Relaxed structures: amorphous Ge41As20Sn8Te31

A learned potential made each cell by melting and quenching, and DFT then relaxed it at 0 K.

A cell of the glass, with its volume free (20 As, 41 Ge, 8 Sn and 31 Te atoms), relaxed in r2SCAN+rVV10:
100
Lattice="14.1729 0 0 0 14.1729 0 0 0 14.1729" pbc="T T T"
Te 7.763 9.132 0.04
Te 7.512 1.676 0.259
Te 12.369 7.416 0.679
As 11.592 2.281 0.76
Ge 8.197 4.11 0.783
Te 4.327 3.442 1.02
Ge 6.021 5.504 1.045
Ge 13.817 3.358 1.076
As 7.181 11.446 1.18
Te 4.074 13.887 1.499
Ge 10.633 12.694 1.652
As 0.923 11.439 1.89
As 0.233 13.879 2.003
Ge 13.59 5.647 2.107
As 10.281 3.922 2.179
As 12.025 0.396 2.352
Ge 5.825 1.605 2.393
Te 4.605 8.729 2.391
As 8.438 13.331 2.526
As 13.585 9.675 2.698
Te 1.775 6.531 2.91
As 0.847 2.354 3.035
Ge 2.654 4.052 3.059
Te 9.834 9.031 3.201
Ge 6.115 10.648 3.22
Ge 11.549 10.942 3.192
Ge 5.745 6.503 3.344
Te 9.191 2.173 3.772
Ge 4.587 12.524 3.757
Ge 2.316 11.607 3.912
Te 12.296 5.34 4.464
Te 8.075 6.279 4.483
Ge 11.393 1.039 4.72
Ge 13.192 2.847 4.686
Ge 8.098 10.251 4.738
Ge 8.583 12.677 4.944
As 14.03 8.781 5.054
As 12.377 12.158 5.191
Te 3.838 3.586 5.325
Sn 4.305 0.662 5.358
Ge 2.105 9.712 5.432
As 4.444 6.339 5.478
Te 1.458 13.537 5.581
Ge 4.213 8.745 6.22
Ge 6.727 13.852 6.257
Sn 0.415 5.966 6.387
As 10.53 13.203 6.441
Te 10.807 7.799 6.492
Ge 6.581 5.997 6.668
As 13.048 10.372 6.741
Te 5.647 11.441 6.906
Te 0.227 2.883 7.046
Te 10.163 3.358 7.048
Ge 8.737 9.322 6.954
Ge 1.222 11.31 7.06
As 6.504 3.766 7.671
Te 3.531 1.407 8.218
Ge 7.402 7.717 8.214
Te 9.642 11.281 8.444
Ge 12.254 3.54 8.546
Te 7.649 0.366 8.617
Ge 3.495 8.073 8.607
Te 2.664 5.566 8.754
As 13.039 5.845 8.791
Ge 8.547 4.215 8.93
Ge 11.311 7.58 9.095
Ge 4.552 11.801 9.245
Ge 2.059 11.638 9.311
Ge 9.101 6.543 9.545
Ge 5.235 14.158 9.583
Ge 5.619 8.127 9.788
Sn 12.321 10.213 9.788
Sn 4.823 3.749 9.893
Te 12.712 13.423 9.955
Ge 2.144 9.355 10.296
Ge 1.261 13.774 10.397
Ge 0.756 5.865 10.684
Ge 5.851 10.347 10.831
Sn 11.788 2.604 11.091
Te 8.594 2.695 11.113
Te 0.652 2.896 11.11
As 0.102 8.318 11.064
As 5.939 6.248 11.37
Sn 8.593 10.098 11.59
As 8.291 6.854 11.836
Te 4.823 0.996 11.902
Te 8.398 12.985 12.079
Ge 12.197 0.27 12.378
Te 3.783 9.765 12.436
Te 11.785 5.026 12.617
Ge 9.142 4.74 12.734
Te 11.651 10.376 12.714
Te 1.523 12.511 12.726
Te 2.452 5.961 13.138
Sn 5.408 12.553 13.307
Ge 10.678 12.72 13.32
Ge 4.908 7.267 13.491
As 1.303 2.444 13.613
Ge 0.132 0.235 13.735
Sn 0.898 8.416 13.707

A cell of the glass, with its volume free (20 As, 41 Ge, 8 Sn and 31 Te atoms), relaxed in r2SCAN+rVV10:
100
Lattice="14.1737 0 0 0 14.1737 0 0 0 14.1737" pbc="T T T"
Te 11.742 1.514 0.231
Ge 9.872 3.331 0.259
As 1.448 8.016 0.584
Te 9.225 11.113 0.75
Te 4.335 5.144 0.807
Te 7.988 6.616 1.067
Ge 1.162 12.777 1.081
As 11.412 8.462 1.435
Ge 7.313 12.918 1.384
Ge 11.996 6.044 1.716
Ge 13.473 9.823 1.927
Ge 9.793 5.062 1.989
Te 12.809 12.558 2.223
Sn 8.493 1.006 2.518
Te 3.68 10.967 2.601
Sn 1.541 5.437 2.675
Te 0.943 2.523 2.86
Te 5.104 0.86 3.211
Ge 6.215 11.445 3.16
Sn 2.455 13.677 3.373
Te 7.45 9.22 3.566
Sn 10.086 10.472 3.551
As 11.181 2.346 3.69
Ge 13.238 5.685 3.762
As 9.732 4.28 4.335
Ge 7.608 2.965 4.354
Te 14.024 9.189 4.381
As 5.797 4.649 4.506
Ge 13.251 3.343 4.552
Ge 13.773 13.559 4.611
Te 9.182 13.14 4.739
Te 4.13 8.068 5.035
Ge 5.803 13.19 4.964
Ge 2.57 10.344 5.072
Ge 11.433 0.383 5.155
Ge 12.113 7.337 5.191
As 3.976 3.176 5.446
Sn 1.892 6.334 5.411
Ge 9.583 6.638 6.18
Te 3.562 12.698 6.315
Ge 6.919 5.651 6.501
Te 13.47 11.667 6.546
As 8.258 2.208 6.63
Ge 6.626 0.404 6.816
As 1.292 1.106 7.019
Ge 13.692 2.886 7.075
Te 6.603 9.72 7.136
Te 13.853 7.072 7.222
Te 3.027 4.768 7.428
Ge 5.278 7.36 7.415
Ge 4.825 1.997 7.454
Te 11.703 1.137 7.783
Te 10.277 9.004 7.789
As 6.729 3.633 7.947
Ge 13.867 13.705 8.104
Te 10.442 5.089 8.342
Te 2.441 9.65 8.309
Ge 13.24 4.821 8.793
Sn 4.83 11.612 8.797
Te 7.638 13.18 8.765
As 2.758 1.878 8.927
Ge 8.088 9.173 9.239
Ge 11.584 7.461 9.575
Ge 4.456 8.115 9.712
As 3.61 13.97 10.01
Sn 8.215 3.875 10.205
Te 7.119 6.881 10.186
As 7.627 1.075 10.411
As 13.198 10.674 10.43
As 13.724 13.094 10.51
Ge 1.22 9.576 10.571
As 0.775 7.135 10.756
Te 10.052 12.16 10.979
Te 3.955 4.108 11.143
Te 0.024 2.701 11.171
Ge 3.135 6.612 11.216
Ge 5.153 10.072 11.366
Ge 1.878 13.04 11.405
Ge 8.208 10.24 11.531
Ge 11.632 1.895 11.631
Te 9.939 8.03 11.821
Sn 5.094 1.135 11.909
As 2.704 10.782 12.119
Te 10.962 4.57 12.28
Ge 8.717 14.156 12.365
As 13.01 10.845 12.895
Ge 14.066 7.199 13.002
Te 6.346 12.82 13.039
Ge 12.061 8.629 13.243
Ge 6.609 5.251 13.303
As 1.239 0.201 13.373
Ge 2.806 3.462 13.487
Ge 11.026 12.714 13.52
Ge 3.526 7.277 13.592
As 0.288 3.128 13.83
Te 5.587 8.828 13.755
Te 7.391 2.63 13.89
Ge 13.073 5.174 13.863
Ge 1.052 10.463 14.127
As 3.376 1.138 14.152

A cell of the glass, with its volume free (20 As, 41 Ge, 8 Sn and 31 Te atoms), relaxed in r2SCAN+rVV10:
100
Lattice="14.199 0 0 0 14.199 0 0 0 14.199" pbc="T T T"
Ge 13.683 5.736 0.294
Ge 3.587 10.179 0.257
Sn 9.786 4.266 0.371
Te 13.02 3.215 0.469
Te 3.071 4.259 0.493
Ge 9.269 14.12 0.457
Te 0.087 11.27 0.828
Te 2.866 0.181 1.028
Ge 8.188 10.866 1.119
Ge 13.349 13.719 1.094
Te 11.666 7.178 1.205
Ge 6.954 0.538 1.272
As 8.018 8.361 1.265
Ge 5.491 4.292 1.714
Ge 1.681 6.102 1.735
Ge 11.045 13.418 2.032
Ge 10.46 10.986 2.086
Te 6.302 12.33 2.248
Ge 0.744 0.79 2.539
Ge 4.379 9.373 2.522
As 5.515 2.007 2.781
Te 8.728 4.161 3.189
As 3.256 7.322 3.346
As 6.66 8.542 3.287
Sn 13.166 2.91 3.446
Ge 5.478 6.291 3.369
Ge 12.948 6.971 3.478
As 0.426 5.204 3.755
Te 13.819 9.327 3.807
Te 10.339 0.659 4.159
Te 3.3 11.109 4.191
Te 14.134 12.943 4.204
Sn 3.637 14.169 4.479
Ge 10.855 4.052 4.746
Te 9.908 10.555 4.691
Ge 8.992 7.949 4.829
Sn 7.066 2.564 4.992
Te 3.025 3.019 4.951
Te 11.416 6.6 5.522
Ge 12.484 0.222 5.595
Sn 1.945 8.763 5.628
Ge 2.199 5.529 5.667
Te 6.467 5.477 5.754
Ge 12.438 10.525 6.064
As 13.668 2.265 6.455
Ge 1.807 13.129 6.5
As 9.689 3.337 6.835
Te 4.817 8.694 6.814
Te 5.593 0.225 6.894
Te 7.579 11.12 6.953
As 11.784 12.877 7.338
Ge 9.046 7.893 7.462
Sn 4.452 2.926 7.615
Te 0.816 10.862 7.613
Ge 4.573 6.048 7.708
As 9.862 0.185 7.852
Ge 0.628 0.629 7.916
Ge 11.214 9.11 7.942
Ge 11.87 3.027 7.994
Te 0.972 4.873 7.987
Ge 9.439 5.489 8.088
Ge 0.852 7.533 8.121
As 3.756 12.864 8.117
Ge 4.154 10.441 8.655
Ge 8.961 12.355 8.815
Ge 11.698 5.314 9.089
As 12.761 7.569 9.15
Ge 6.481 10.528 9.328
Ge 13.08 13.762 9.296
Ge 7.526 8.279 9.519
As 11.294 1.248 9.649
Te 2.341 1.802 9.597
Te 7.031 2.527 9.83
Ge 7.895 4.966 9.933
As 5.932 6.453 9.876
Te 10.624 10.668 9.992
As 3.574 13.772 10.419
As 1.736 7.859 10.501
Ge 2.743 10.086 10.636
Te 7.076 12.752 10.561
Ge 13.368 12.221 11.321
Ge 1.744 12.264 11.367
As 11.508 4.96 11.453
As 13.639 8.142 11.459
Ge 11.991 2.308 11.967
As 13.778 5.737 12.016
Te 8.554 8.158 12.041
Ge 9.195 5.566 12.077
Sn 5.347 3.282 12.179
Te 4.924 9.747 12.194
Sn 3.897 6.734 12.478
Te 13.725 0.284 12.773
Te 9.456 1.796 12.809
Te 5.714 0.581 13.161
As 8.87 12.039 13.262
Te 11.289 11.047 13.586
Ge 6.496 7.166 13.723
Ge 2.232 12.207 13.869
As 7.039 4.658 13.993
Te 1.784 8.292 14.11

A cell of the glass, with its volume free (20 As, 41 Ge, 8 Sn and 31 Te atoms), relaxed in r2SCAN+rVV10:
100
Lattice="14.2445 0 0 0 14.2445 0 0 0 14.2445" pbc="T T T"
As 12.798 5.936 0.34
Ge 7.357 9.204 0.397
Ge 9.822 8.899 0.542
Te 13.326 9.85 0.525
Ge 2.746 14.077 0.494
Ge 10.365 6.422 0.708
Ge 0.83 3.251 0.78
As 12.649 3.557 1.018
Sn 7.024 0.161 1.2
As 5.249 6.293 1.307
Ge 4.123 10.747 1.395
Te 5.256 2.498 1.693
Ge 1.324 1.174 1.909
As 4.364 13.084 2.005
As 2.395 9.079 2.109
Te 13.238 0.065 2.206
Te 1.865 5.181 2.163
Te 9.422 1.759 2.334
As 6.083 9.754 2.524
Ge 12.385 11.041 2.7
Te 9.13 5.427 2.772
As 4.437 7.932 2.962
Te 9.916 9.582 3.121
Ge 10.006 13.322 3.141
As 12.808 6.849 3.877
Te 2.578 1.569 4.212
Ge 13.245 9.224 4.247
Te 7.44 13.323 4.25
Ge 1.543 9.613 4.388
Te 1.043 12.206 4.403
Ge 3.522 13.231 4.453
Ge 8.989 7.411 4.634
Te 6.723 3.299 4.775
Sn 10.66 3.604 4.905
Te 13.66 3.621 5.011
Ge 0.043 0.999 5.125
Sn 0.931 6.486 5.211
Sn 5.788 5.979 5.344
Sn 5.63 11.016 5.395
As 11.153 6.328 5.582
Te 11.173 13.919 5.572
Ge 9.895 11.26 6.126
Te 3.216 9.207 6.47
Ge 7.084 0.287 6.629
Ge 5.014 2.181 6.571
Te 3.378 4.546 6.583
Te 12.254 9.847 6.634
Te 7.639 9.321 6.708
Ge 12.134 2.423 7.266
Te 7.74 5.975 7.538
Ge 13.837 11.901 7.502
As 0.09 7.43 7.62
Ge 9.47 0.029 7.684
Ge 8.366 3.38 7.67
Sn 3.169 13.593 7.668
Te 0.149 0.882 7.902
As 11.972 6.801 7.914
Ge 1.989 11.104 7.88
Te 5.867 12.537 8.088
Ge 12.202 4.475 8.647
Te 10.002 11.933 8.808
Te 6.249 2.425 9.121
Ge 3.021 4.501 9.188
Ge 1.17 6.164 9.418
Sn 7.466 10.321 9.428
Ge 9.997 3.793 9.532
Ge 1.21 2.69 9.594
Te 10.704 1.236 9.762
Te 4.81 8.269 9.843
Ge 6.667 6.355 9.961
Te 13.403 11.19 10.108
Ge 1.625 10.287 10.196
As 13.875 4.497 10.417
Ge 5.178 4.346 10.625
Te 3.454 14.077 10.714
Te 8.903 7.537 10.927
Ge 1.223 7.94 11.124
Te 12.791 8.102 11.179
Ge 10.036 5.191 11.543
Ge 1.354 1.262 11.619
Ge 2.767 11.78 11.865
As 14.006 13.637 12.131
Ge 12.404 5.72 12.158
Ge 4.457 8.368 12.485
Te 7.771 1.4 12.599
As 2.237 3.216 12.957
As 11.945 2.462 13.133
Te 7.055 11.332 13.077
Ge 11.247 10.345 13.155
Ge 4.551 10.701 13.185
As 2.283 7.68 13.332
Sn 6.187 3.827 13.383
As 4.067 1.663 13.619
As 6.326 7.229 13.599
As 8.919 4.84 13.661
As 1.255 12.41 13.67
Ge 12.496 0.183 13.917
Ge 9.67 2.509 14.025
Te 10.399 12.863 14.073
Ge 3.323 5.497 14.204

A cell of the glass, with its volume free (20 As, 41 Ge, 8 Sn and 31 Te atoms), relaxed in r2SCAN+rVV10:
100
Lattice="14.084 0 0 0 14.084 0 0 0 14.084" pbc="T T T"
Te 12.618 2.132 0.001
As 2.139 2.709 0.096
Ge 8.184 6.09 0.172
As 8.218 8.587 0.291
Ge 1.05 6.534 0.974
Te 8.991 0.186 1.246
Ge 11.334 4.076 1.184
Te 0.708 9.113 1.267
As 5.914 3.063 1.415
Te 4.971 12.253 1.716
As 1.346 13.989 1.949
Te 10.737 11.382 2.033
Te 3.311 5.749 2.111
Ge 13.246 5.368 2.153
Sn 5.553 9.361 2.155
Ge 7.514 4.805 2.286
Ge 13.15 0.911 2.399
Ge 9.457 9.003 2.635
Te 4.358 1.771 3.142
Te 9.676 3.511 3.155
Ge 13.154 9.506 3.389
Te 0.027 3.308 3.58
Te 12.049 7.035 3.775
Te 0.72 12.322 3.877
Te 7.748 10.68 4.062
Ge 2.648 3.907 4.162
Te 6.44 5.974 4.343
Te 3.488 9.767 4.376
Ge 8.816 7.187 4.982
Sn 3.525 12.964 5.038
Ge 0.97 8.866 5.066
Te 10.357 13.999 5.158
Ge 13.095 0.414 5.336
Te 1.474 6.299 5.42
Ge 5.791 2.215 5.504
Te 6.904 13.857 5.911
Te 11.12 9.658 5.967
Te 1.937 1.316 6.08
Ge 7.43 9.008 6.094
Ge 8.261 3.488 6.182
Ge 12.194 5.017 6.238
As 4.917 8.555 6.23
Ge 3.741 6.344 6.896
Ge 9.956 1.731 7.123
Te 9.67 5.675 7.099
Te 13.398 12.674 7.318
As 4.033 2.274 7.408
As 1.025 9.735 7.405
Te 12.429 2.527 7.49
Sn 10.451 12.119 7.482
Ge 12.812 8.899 7.847
As 3.694 12.248 7.819
As 7.472 10.482 8.149
Ge 5.011 10.14 8.155
Ge 12.89 6.472 8.267
Ge 2.397 7.87 8.313
Ge 1.421 13.983 8.428
Ge 7.043 0.54 8.479
Te 6.824 3.216 8.55
Ge 1.54 4.102 8.748
Ge 4.571 0.246 8.83
Te 6.62 6.71 8.961
As 9.435 0.27 9.179
As 0.911 6.407 9.522
As 11.873 10.141 9.766
Sn 2.128 11.336 9.919
As 3.705 9.065 9.981
Ge 7.74 8.879 10.057
Sn 8.646 4.894 10.364
As 11.498 6.256 10.351
Ge 0.607 0.978 10.611
Te 3.584 3.883 10.582
Ge 10.228 8.412 10.561
Te 13.669 3.415 10.694
Te 12.698 13.402 10.99
Te 9.978 2.073 11.084
As 13.849 9.572 11.145
Ge 4.174 0.256 11.325
Sn 4.832 6.518 11.346
As 4.371 11.93 11.477
Te 9.417 11.953 11.802
Ge 13.154 7.254 11.973
Te 6.678 0.567 12.074
Ge 1.553 4.153 12.296
Sn 6.56 10.103 12.41
As 6.849 4.996 12.521
Ge 2.089 0.776 12.609
As 1.375 6.57 12.596
Ge 13.479 11.537 12.717
Ge 10.796 0.202 13.006
Ge 10.339 8.764 13.067
As 10.363 5.273 13.394
Te 3.947 8.98 13.604
Ge 11.187 10.987 13.58
Sn 8 2.528 13.745
Ge 3.476 11.555 13.733
Ge 7.452 12.616 13.801
Ge 1.32 12.796 13.885
Ge 4.257 4.292 14.075
As 11.83 7.152 14.079

A cell of the glass, with its volume free (20 As, 41 Ge, 8 Sn and 31 Te atoms), relaxed in r2SCAN+rVV10:
100
Lattice="14.0812 0 0 0 14.0812 0 0 0 14.0812" pbc="T T T"
As 1.463 9.677 0.155
Ge 6.807 12.694 0.16
Sn 9.524 0.714 0.327
Te 11.602 2.853 0.311
As 3.489 7.142 0.372
As 5.507 10.507 0.49
Ge 9.691 9.341 0.562
Ge 4.701 4.967 0.723
Te 6.893 2.038 1.099
Te 0.672 13.787 1.232
Ge 8.958 5.894 1.427
Te 2.898 3.182 1.515
As 13.746 6.875 1.56
Ge 6.873 4.54 1.964
Ge 1.316 11.299 2.153
As 3.953 11.358 2.239
Ge 1.987 6.837 2.313
Ge 9.994 7.833 2.704
Te 12.583 10.776 2.654
Te 4.622 13.8 2.687
Te 8.242 11.354 2.849
As 12.667 5.325 3.18
Ge 9.066 0.733 3.418
Te 5.534 8.058 3.417
Ge 2.421 4.735 3.543
Ge 12.454 1.42 3.563
Sn 2.009 0.832 3.707
Te 10.291 3.143 3.72
As 1.818 8.838 3.727
Ge 8.031 8.913 3.898
Ge 6.531 3.72 4.306
Ge 11.763 7.25 4.422
Ge 13.505 9.012 4.361
Ge 4.866 10.605 4.409
Ge 0.301 4.631 4.805
Sn 10.518 11.029 4.772
Ge 7.17 1.316 5.021
Ge 4.323 4.443 5.127
Te 1.113 12.485 5.171
Te 10.882 13.864 5.169
Sn 6.294 12.778 5.343
Te 8.144 5.487 5.441
Ge 4.688 6.915 5.73
Ge 2.363 7.709 5.834
Te 13.546 2.382 5.89
Ge 3.081 11.098 6.132
Te 3.696 2.19 6.294
Ge 7.956 9.412 6.358
Sn 10.549 3.7 6.66
As 1.391 5.671 6.751
Ge 11.305 6.557 6.761
Ge 13.803 9.603 6.795
As 8.382 11.759 6.785
Te 8.305 1.503 7.409
As 13.158 11.861 7.55
As 9.364 7.847 7.648
Te 5.786 8.48 7.621
As 2.06 9.391 7.564
Te 4.515 12.738 7.669
Ge 1.826 3.247 8.003
Ge 7.496 6.238 7.967
As 12.738 7.923 8.287
Te 6.112 2.889 8.755
Te 10.927 11.061 8.8
Te 11.935 0.802 8.915
Ge 0.421 6.369 9.075
Te 3.667 4.831 9.23
As 0.824 11.787 9.323
Sn 7.319 12.641 9.278
Te 2.422 1.02 9.623
Sn 8.394 4.315 9.826
Ge 10.051 13.306 10.14
Sn 10.441 8.532 10.153
Ge 0.039 14.019 10.199
Te 12.247 4.817 10.385
Ge 1.551 8.101 10.733
As 13.915 10.007 10.766
Te 7.797 10.164 10.91
Te 4.043 8.944 10.955
Te 6.624 5.878 11.411
Te 8.861 1.877 11.56
Ge 11.828 2.368 11.553
Ge 2.769 4.374 11.67
Te 5.522 13.708 12.013
Ge 1.975 1.97 12.106
As 2.451 12.416 12.065
As 13.751 1.017 12.385
Ge 6.391 2.051 12.533
Ge 5.053 4.144 12.522
Te 11.034 12.666 12.578
Ge 1.788 6.473 12.707
Ge 12.05 6.019 12.811
As 0.317 11.334 12.807
Te 11.841 8.637 13.047
Ge 3.521 10.43 13.083
Ge 8.734 11.304 13.158
As 10.01 4.771 13.526
Ge 2.965 0.101 13.789
As 0.018 5.213 13.898
Te 7.719 7.708 14.054
